Relaxed crystal structures

Cd3GeO5 (P4/nmm), relaxed in r2SCAN:
{"group": "P4/nmm", "origin": 2, "cell": {"a": 6.916, "c": 5.127}, "sites": [["Cd", "2c", 0.25, 0.25, 0.0354], ["Cd", "4e", 0, 0, 0.5], ["Ge", "2a", 0.75, 0.25, 0], ["O", "2c", 0.25, 0.25, 0.619], ["O", "8i", 0.25, 0.5519, 0.2129]]}

Cd3GeO5 (P21), relaxed in r2SCAN:
{"group": "P2_1", "cell": {"a": 5.073, "b": 6.97, "c": 7, "beta": 90.18}, "sites": [["Cd", "2a", 0.0055, 0, 0.0104], ["Cd", "2a", 0.034, 0.5435, 0.4669], ["Cd", "2a", 0.453, 0.2614, 0.7545], ["Ge", "2a", 0.4995, 0.7594, 0.7446], ["O", "2a", 0.128, 0.7392, 0.2145], ["O", "2a", 0.2822, 0.2654, 0.4507], ["O", "2a", 0.2833, 0.562, 0.7362], ["O", "2a", 0.2863, 0.9568, 0.7461], ["O", "2a", 0.2913, 0.2542, 0.0568]]}

Tl2Ge2O7 (P41212), relaxed in r2SCAN:
{"group": "P4_12_12", "cell": {"a": 6.82, "c": 12.274}, "sites": [["Tl", "8b", 0.8792, 0.3549, 0.1372], ["Ge", "8b", 0.9015, 0.1512, 0.6188], ["O", "4a", 0.3056, 0.3056, 0], ["O", "8b", 0.0821, 0.9691, 0.6209], ["O", "8b", 0.0568, 0.3412, 0.5703], ["O", "8b", 0.6841, 0.1432, 0.5438]]}

Tl2Ge2O7 (P21/c), relaxed in r2SCAN:
{"group": "P2_1/c", "cell": {"a": 4.988, "b": 10.77, "c": 5.666, "beta": 96.47}, "sites": [["Tl", "4e", 0.8857, 0.3505, 0.1026], ["Ge", "4e", 0.3608, 0.3829, 0.6562], ["O", "2b", 0.5, 0.5, 0.5], ["O", "4e", 0.2084, 0.4543, 0.8879], ["O", "4e", 0.1129, 0.3081, 0.4634], ["O", "4e", 0.6173, 0.2853, 0.7831]]}

Tl2Ge2O7 (P21/c), relaxed in HSEsol:
{"group": "P2_1/c", "cell": {"a": 4.956, "b": 10.634, "c": 5.601, "beta": 96.43}, "sites": [["Tl", "4e", 0.8871, 0.3502, 0.1031], ["Ge", "4e", 0.3612, 0.3819, 0.6565], ["O", "2b", 0.5, 0.5, 0.5], ["O", "4e", 0.2042, 0.4551, 0.885], ["O", "4e", 0.1153, 0.3062, 0.4614], ["O", "4e", 0.6205, 0.2854, 0.784]]}

PbGe15O32 (Cmmm), relaxed in r2SCAN:
{"group": "Cmmm", "cell": {"a": 12.614, "b": 12.547, "c": 5.811}, "sites": [["Pb", "2a", 0, 0, 0], ["Ge", "2d", 0, 0, 0.5], ["Ge", "2b", 0.5, 0, 0], ["Ge", "2c", 0.5, 0, 0.5], ["Ge", "4e", 0.25, 0.25, 0], ["Ge", "4f", 0.25, 0.25, 0.5], ["Ge", "8o", 0.2549, 0, 0.2519], ["Ge", "8n", 0, 0.2539, 0.253], ["O", "4g", 0.1663, 0, 0], ["O", "4g", 0.3518, 0, 0], ["O", "4h", 0.1571, 0, 0.5], ["O", "4h", 0.3497, 0, 0.5], ["O", "8p", 0.0959, 0.2483, 0], ["O", "8q", 0.0978, 0.2562, 0.5], ["O", "8n", 0, 0.1038, 0.2764], ["O", "8n", 0, 0.404, 0.2501], ["O", "16r", 0.2507, 0.1534, 0.2499]]}

Tl2Ge2O7 (Imma), relaxed in r2SCAN:
{"group": "Imma", "cell": {"a": 6.843, "b": 9.925, "c": 7.238}, "sites": [["Tl", "4a", 0, 0, 0], ["Tl", "4d", 0.25, 0.25, 0.75], ["Ge", "4c", 0.25, 0.25, 0.25], ["Ge", "4b", 0, 0, 0.5], ["O", "4e", 0, 0.25, 0.1557], ["O", "8h", 0, 0.3975, 0.7402], ["O", "16j", 0.2018, 0.3836, 0.4348]]}
